Relaxed surfaces of Zr3Co8In (P3m1)

Miller indices refer to the conventional cell with roughly a = 4.9 Å, c = 8.0 Å. A slab's termination, or an adsorbate's site, needn't be the most stable one. Unless it was free, the lattice is the bulk crystal's, which may come from another functional.

A (10-10) slab (16 Co, 2 In and 6 Zr atoms, net moment 16.9 μB), relaxed in RPBE with the first 12 atoms held:
24
Lattice="4.9184 0 0 0 8.1562 0 0 0 22.1259" pbc="T T F"
In 2.459 7.366 6.079
Co 0 5.727 6.347
Zr 2.459 4.322 6.357
Co 1.299 1.625 7.084
Co 3.62 1.625 7.084
Co 0 3.595 7.557
Co 0 7.731 7.625
Co 1.239 5.627 8.396
Co 3.679 5.627 8.396
Zr 2.459 0.012 9.101
Co 0 1.592 9.116
Zr 2.459 3.06 9.101
Zr 0 4.226 10.516
Co 2.459 5.612 10.497
In 0 7.216 10.498
Co 1.19 1.589 11.271
Co 3.729 1.589 11.271
Co 2.459 3.561 12.081
Co 2.459 7.679 12.083
Co 1.204 5.613 12.596
Co 3.715 5.613 12.596
Co 2.459 1.524 13.331
Zr 0 8.111 13.315
Zr 0 3.156 13.351

A (10-10) slab (16 Co, 2 In and 6 Zr atoms, net moment 16.8 μB), relaxed in RPBE with the first 12 atoms held:
24
Lattice="4.9184 0 0 0 8.1562 0 0 0 22.1259" pbc="T T F"
Co 2.459 1.533 6.312
Zr 0 3.139 6.295
Zr 0 8.126 6.309
Co 1.202 5.618 7.021
Co 3.716 5.618 7.021
Co 2.459 7.686 7.542
Co 2.459 3.57 7.555
Co 1.216 1.592 8.403
Co 3.702 1.592 8.403
Zr 0 4.247 9.105
Co 2.459 5.627 9.116
In 0 7.23 9.105
Co 0 1.64 10.483
Zr 2.459 3.054 10.511
Zr 2.459 8.121 10.587
Co 1.252 5.633 11.257
Co 3.667 5.633 11.257
Co 0 7.739 12.006
Co 0 3.604 12.082
Co 1.298 1.63 12.534
Co 3.62 1.63 12.534
Zr 2.459 4.317 13.279
Co 0 5.732 13.291
In 2.459 7.368 13.596

A (10-10) slab with S added as an adsorbate (32 Co, 4 In, 1 S and 12 Zr atoms, net moment 33.7 μB), relaxed in RPBE with the first 24 atoms held:
49
Lattice="4.9184 8.1562 0 -4.9184 8.1562 0 0 0 22.1259" pbc="T T F"
In -2.459 7.366 6.079
In 2.459 7.366 6.079
Co 0 5.727 6.347
Co 0 13.883 6.347
Zr -2.459 4.322 6.357
Zr 2.459 4.322 6.357
Co -3.62 9.781 7.084
Co -1.299 9.781 7.084
Co 1.299 9.781 7.084
Co 3.62 9.781 7.084
Co 0 3.595 7.557
Co 0 7.731 7.625
Co 0 11.751 7.557
Co 0 15.887 7.625
Co -1.239 5.627 8.396
Co 1.239 5.627 8.396
Co -1.239 13.783 8.396
Co 1.239 13.783 8.396
Co 0 1.592 9.116
Zr -2.459 8.168 9.101
Zr 2.459 8.168 9.101
Co 0 9.748 9.116
Zr -2.459 11.216 9.101
Zr 2.459 11.216 9.101
Zr 0.009 4.213 10.545
Co -2.457 5.641 10.494
Co 2.46 5.594 10.502
In -0.004 7.212 10.496
Zr -0.005 12.392 10.513
In 0.011 15.386 10.514
Co 1.2 9.741 11.264
Co 3.716 9.745 11.291
Co -3.738 9.751 11.287
Co -1.178 9.755 11.265
Co 2.467 7.671 11.962
Co 2.468 11.72 11.985
Co -2.446 7.68 12.108
Co -2.46 11.712 12.117
Co -1.182 5.609 12.583
Co 1.23 5.614 12.61
Co -1.182 13.755 12.583
Co 1.232 13.756 12.597
Zr 0.173 8.107 13.315
Co -2.408 9.669 13.284
Zr -0.16 3.15 13.43
Zr 4.765 8.107 13.367
Co 2.379 9.691 13.418
Zr 0.173 11.294 13.354
S 3.836 9.669 15.162
